Relaxed structures: Fm-3m Li2Se(110) on Imma Zn2SnO4(010) [spinel (110)]

2 cells of Li2Se(110) on 1 of Zn2SnO4(010), with [001] along [100]; the film is strained by +2.8% and +0.5% in the plane and −0.5% along its normal. The learned potential PET-MAD placed the film on the substrate, for up to three pairs of terminations. DFT then relaxed up to 6 Å on each side of the interface, with the rest of the substrate held and the rest of the film rigid, and the same atoms of each slab alone.

The interface (36 Li, 64 O, 18 Se, 16 Sn and 32 Zn atoms), relaxed in r2SCAN+rVV10:
166
Lattice="5.9844 0 0 0 8.6596 0 0 0 56" pbc="T T F"
O 1.538 4.571 7.055
O 4.448 4.571 7.053
O 1.453 8.418 7.053
O 4.529 8.416 7.054
Zn 1.496 6.496 7.291
Zn 4.489 6.494 7.289
Zn 2.992 0.754 7.484
Zn 0.001 3.574 7.484
Sn 0 0.033 8.444
Sn 2.994 4.294 8.444
O 5.983 2.065 8.63
O 2.991 2.263 8.631
O 2.993 6.356 8.603
O 0.001 6.633 8.603
O 1.391 0.06 10.091
O 4.593 0.06 10.091
Zn 1.496 2.165 10.145
Zn 4.488 2.165 10.145
O 1.601 4.268 10.091
O 4.385 4.269 10.092
Zn 0 5.482 10.178
Zn 2.993 7.506 10.177
O 5.983 2.042 11.57
O 2.991 2.287 11.571
Sn 0 0 11.65
Sn 2.992 4.33 11.65
O 2.992 6.368 11.756
O 0 6.622 11.756
Zn 2.992 1.222 13.209
Zn 0 3.108 13.209
O 1.593 4.335 13.209
O 4.391 4.335 13.209
Zn 1.496 6.495 13.209
Zn 4.488 6.495 13.209
O 1.399 8.654 13.209
O 4.585 8.654 13.209
O 2.992 6.368 14.663
O 0 6.622 14.663
Sn 0 0 14.768
Sn 2.992 4.33 14.768
O 0 2.038 14.874
O 2.992 2.292 14.874
O 1.399 0.006 16.327
O 4.585 0.006 16.327
Zn 1.496 2.165 16.327
Zn 4.488 2.165 16.327
O 1.593 4.324 16.327
O 4.391 4.324 16.327
Zn 0 5.552 16.327
Zn 2.992 7.438 16.327
O 0 2.038 17.781
O 2.992 2.292 17.781
Sn 0 0 17.886
Sn 2.992 4.33 17.886
O 2.992 6.368 17.992
O 0 6.622 17.992
Zn 2.992 1.222 19.445
Zn 0 3.108 19.445
O 1.593 4.335 19.445
O 4.391 4.335 19.445
Zn 1.496 6.495 19.445
Zn 4.488 6.495 19.445
O 1.399 8.654 19.445
O 4.585 8.654 19.445
O 2.992 6.368 20.899
O 0 6.622 20.899
Sn 0 0 21.004
Sn 2.992 4.33 21.004
O 0 2.038 21.11
O 2.992 2.292 21.11
O 1.399 0.006 22.563
O 4.585 0.006 22.563
Zn 1.496 2.165 22.563
Zn 4.488 2.165 22.563
O 1.593 4.324 22.563
O 4.391 4.324 22.563
Zn 0 5.552 22.563
Zn 2.992 7.438 22.563
O 0 2.038 24.017
O 2.992 2.292 24.017
Sn 0 0 24.122
Sn 2.992 4.33 24.122
O 2.992 6.368 24.228
O 0 6.622 24.228
Zn 0.01 3.131 25.645
O 1.399 0.002 25.668
Zn 2.996 1.227 25.699
O 1.619 4.332 25.695
O 4.399 4.337 25.666
Zn 1.504 6.501 25.692
Zn 4.489 6.502 25.666
O 4.577 8.653 25.672
O 3.008 6.375 27.127
O 5.978 6.631 27.112
Sn 5.979 0.006 27.224
Sn 3.039 4.349 27.245
O 5.94 2.038 27.266
O 3.016 2.299 27.413
Zn 1.44 2.218 28.619
O 1.528 8.638 28.683
O 4.659 0.009 28.847
O 1.576 4.324 28.761
O 4.351 4.383 28.817
Zn 5.935 5.577 28.794
Zn 3.114 7.399 28.819
Zn 4.512 2.224 28.912
O 0.171 1.956 30.071
Sn 0.244 8.611 30.276
Sn 2.806 4.44 30.398
O 0.099 6.634 30.421
O 3.153 6.395 30.546
O 3.515 2.612 30.681
Li 5.314 2.566 31.659
Li 4.7 6.449 31.736
Li 1.633 6.597 31.729
Li 2.595 2.119 32.264
Se 1.145 4.263 32.372
Se 1.101 0.174 32.609
Se 4.137 2.196 34.337
Se 4.144 6.485 34.326
Li 2.677 4.37 34.398
Li 5.564 4.365 34.461
Li 2.764 8.614 34.499
Li 5.515 8.657 34.478
Li 2.635 2.191 36.446
Se 1.153 0.007 36.473
Li 5.648 2.178 36.453
Se 1.146 4.339 36.468
Li 2.641 6.481 36.455
Li 5.65 6.499 36.452
Li 2.65 0.008 38.559
Li 5.634 0.007 38.559
Se 4.143 2.173 38.559
Li 2.65 4.338 38.559
Li 5.634 4.337 38.559
Se 4.143 6.502 38.559
Se 1.15 0.008 40.653
Li 2.642 2.172 40.653
Li 5.643 2.173 40.653
Se 1.15 4.338 40.653
Li 2.642 6.502 40.653
Li 5.643 6.503 40.653
Li 2.65 0.008 42.747
Li 5.634 0.007 42.747
Se 4.143 2.173 42.747
Li 2.65 4.338 42.747
Li 5.634 4.337 42.747
Se 4.143 6.502 42.747
Se 1.148 0.007 44.814
Li 2.631 2.173 44.827
Li 5.651 2.172 44.828
Se 1.148 4.337 44.814
Li 2.631 6.503 44.827
Li 5.651 6.502 44.828
Li 2.627 0.008 46.916
Li 5.64 0.007 46.912
Se 4.138 2.172 46.948
Li 2.627 4.338 46.916
Li 5.64 4.337 46.912
Se 4.138 6.502 46.948
Li 2.456 2.173 48.858
Li 5.813 2.175 48.86
Li 2.456 6.503 48.858
Li 5.813 6.505 48.86
Se 1.143 0.007 48.975
Se 1.143 4.337 48.975

The strained slab of Fm-3m Li2Se(110) alone (36 Li and 18 Se atoms), relaxed in r2SCAN+rVV10:
54
Lattice="5.9844 0 0 0 8.6596 0 0 0 30.24" pbc="T T F"
Se 1.171 0.003 6.799
Se 1.171 4.332 6.799
Li 2.486 2.169 6.917
Li 5.839 2.171 6.915
Li 2.484 6.498 6.923
Li 5.838 6.501 6.91
Se 4.166 2.168 8.824
Se 4.167 6.498 8.825
Li 2.662 0.005 8.856
Li 5.668 0.002 8.859
Li 2.66 4.332 8.858
Li 5.668 4.333 8.858
Li 2.658 2.166 10.947
Li 5.679 2.169 10.946
Li 2.658 6.498 10.947
Li 5.679 6.499 10.945
Se 1.177 0.003 10.96
Se 1.177 4.332 10.959
Li 2.679 0.003 13.025
Li 5.663 0.002 13.025
Se 4.172 2.168 13.025
Li 2.679 4.333 13.025
Li 5.663 4.332 13.025
Se 4.172 6.497 13.025
Se 1.179 0.003 15.119
Li 2.671 2.167 15.119
Li 5.672 2.168 15.119
Se 1.179 4.333 15.119
Li 2.671 6.497 15.119
Li 5.672 6.498 15.119
Li 2.679 0.003 17.213
Li 5.663 0.002 17.213
Se 4.172 2.168 17.213
Li 2.679 4.333 17.213
Li 5.663 4.332 17.213
Se 4.172 6.497 17.213
Se 1.177 0.003 19.28
Li 2.66 2.168 19.293
Li 5.68 2.168 19.294
Se 1.177 4.332 19.28
Li 2.66 6.498 19.293
Li 5.68 6.497 19.294
Li 2.656 0.003 21.382
Li 5.669 0.002 21.378
Se 4.167 2.167 21.414
Li 2.656 4.333 21.382
Li 5.669 4.332 21.378
Se 4.167 6.497 21.414
Li 2.485 2.168 23.324
Li 5.842 2.17 23.326
Li 2.485 6.498 23.324
Li 5.842 6.5 23.326
Se 1.172 0.002 23.441
Se 1.172 4.332 23.441

The interface (36 Li, 64 O, 18 Se, 16 Sn and 32 Zn atoms), relaxed in r2SCAN+rVV10:
166
Lattice="5.9844 0 0 0 8.6596 0 0 0 56" pbc="T T F"
O 0.005 2.157 7.001
O 2.995 2.173 6.996
O 2.994 6.004 7.091
O 0.005 6.984 7.094
Sn 0.003 0.271 7.238
Sn 2.993 4.059 7.237
Zn 1.502 6.497 8.477
Zn 4.493 6.492 8.475
O 1.439 0.024 8.714
O 4.549 0.022 8.711
Zn 2.995 1.258 8.729
Zn 0.001 3.07 8.733
O 1.557 4.306 8.712
O 4.429 4.306 8.713
O 2.991 6.412 10.029
O 5.983 6.577 10.029
Sn 2.993 4.396 10.253
Sn 0 8.593 10.252
O 0 1.984 10.368
O 2.993 2.345 10.365
Zn 1.499 2.163 11.783
Zn 4.491 2.166 11.784
O 1.59 4.351 11.793
O 4.395 4.352 11.794
Zn 0.001 5.582 11.752
Zn 2.993 7.408 11.753
O 1.402 8.638 11.793
O 4.583 8.639 11.793
O 0 2.038 13.236
O 2.992 2.292 13.236
Sn 0 0 13.341
Sn 2.992 4.33 13.341
O 2.992 6.368 13.447
O 0 6.622 13.447
Zn 2.992 1.222 14.9
Zn 0 3.108 14.9
O 1.593 4.335 14.9
O 4.391 4.335 14.9
Zn 1.496 6.495 14.9
Zn 4.488 6.495 14.9
O 1.399 8.654 14.9
O 4.585 8.654 14.9
O 2.992 6.368 16.354
O 0 6.622 16.354
Sn 0 0 16.459
Sn 2.992 4.33 16.459
O 0 2.038 16.565
O 2.992 2.292 16.565
O 1.399 0.006 18.018
O 4.585 0.006 18.018
Zn 1.496 2.165 18.018
Zn 4.488 2.165 18.018
O 1.593 4.324 18.018
O 4.391 4.324 18.018
Zn 0 5.552 18.018
Zn 2.992 7.438 18.018
O 0 2.038 19.471
O 2.992 2.292 19.471
Sn 0 0 19.577
Sn 2.992 4.33 19.577
O 2.992 6.368 19.683
O 0 6.622 19.683
Zn 2.992 1.222 21.136
Zn 0 3.108 21.136
O 1.593 4.335 21.136
O 4.391 4.335 21.136
Zn 1.496 6.495 21.136
Zn 4.488 6.495 21.136
O 1.399 8.654 21.136
O 4.585 8.654 21.136
O 2.992 6.368 22.59
O 0 6.622 22.59
Sn 0 0 22.695
Sn 2.992 4.33 22.695
O 0 2.038 22.801
O 2.992 2.292 22.801
O 1.399 0.006 24.254
O 4.585 0.006 24.254
Zn 1.496 2.165 24.254
Zn 4.488 2.165 24.254
O 1.593 4.324 24.254
O 4.391 4.324 24.254
Zn 0 5.552 24.254
Zn 2.992 7.438 24.254
O 0 2.045 25.692
O 2.992 2.291 25.703
Sn 0 0.016 25.823
Sn 2.992 4.323 25.819
O 2.992 6.36 25.889
O -0.001 6.634 25.891
Zn 2.992 1.224 27.34
Zn 0 3.165 27.306
Zn 1.482 6.479 27.298
Zn 4.502 6.479 27.298
O 1.608 4.349 27.377
O 4.376 4.349 27.377
O 1.399 8.644 27.382
O 4.585 8.644 27.382
O 2.992 6.366 28.726
O 0 6.637 28.769
O -0.001 2.04 28.917
O 2.992 2.289 29.023
Sn 2.992 4.353 29.007
Sn -0.001 8.651 28.994
Zn 2.992 7.878 29.798
Zn 1.42 2.227 30.312
Zn 4.564 2.227 30.312
Zn -0.001 5.422 30.256
O 1.482 0.166 30.395
O 4.501 0.166 30.395
O 1.56 4.234 30.426
O 4.424 4.234 30.426
Li 1.485 4.366 32.31
Li 4.497 4.367 32.31
Li 1.348 8.592 32.253
Li 4.634 8.592 32.253
Se 5.984 2.182 32.509
Se 5.983 6.456 32.505
Se 2.991 4.287 34.422
Se 2.991 8.63 34.354
Li 1.541 2.13 34.491
Li 4.442 2.13 34.49
Li 1.534 6.45 34.468
Li 4.448 6.45 34.468
Se 5.983 2.125 36.547
Li 1.478 4.298 36.527
Li 4.505 4.298 36.527
Se 5.983 6.464 36.545
Li 1.488 8.621 36.509
Li 4.495 8.621 36.509
Li 1.499 2.13 38.625
Li 4.483 2.13 38.625
Se 2.991 4.295 38.625
Li 1.499 6.46 38.625
Li 4.483 6.459 38.625
Se 2.991 8.625 38.625
Se 5.984 2.13 40.719
Li 1.491 4.294 40.719
Li 4.491 4.295 40.719
Se 5.984 6.46 40.719
Li 1.491 8.624 40.719
Li 4.491 8.625 40.719
Li 1.499 2.13 42.813
Li 4.483 2.13 42.813
Se 2.991 4.295 42.813
Li 1.499 6.46 42.813
Li 4.483 6.459 42.813
Se 2.991 8.625 42.813
Se 5.982 2.13 44.88
Li 1.48 4.295 44.893
Li 4.5 4.295 44.894
Se 5.982 6.459 44.88
Li 1.48 8.625 44.893
Li 4.5 8.625 44.894
Li 1.476 2.13 46.982
Li 4.489 2.129 46.978
Se 2.987 4.295 47.014
Li 1.476 6.46 46.982
Li 4.489 6.459 46.978
Se 2.987 8.624 47.014
Li 1.305 4.295 48.924
Li 4.662 4.297 48.926
Li 1.305 8.625 48.924
Li 4.662 8.627 48.926
Se 5.976 2.129 49.041
Se 5.976 6.459 49.041
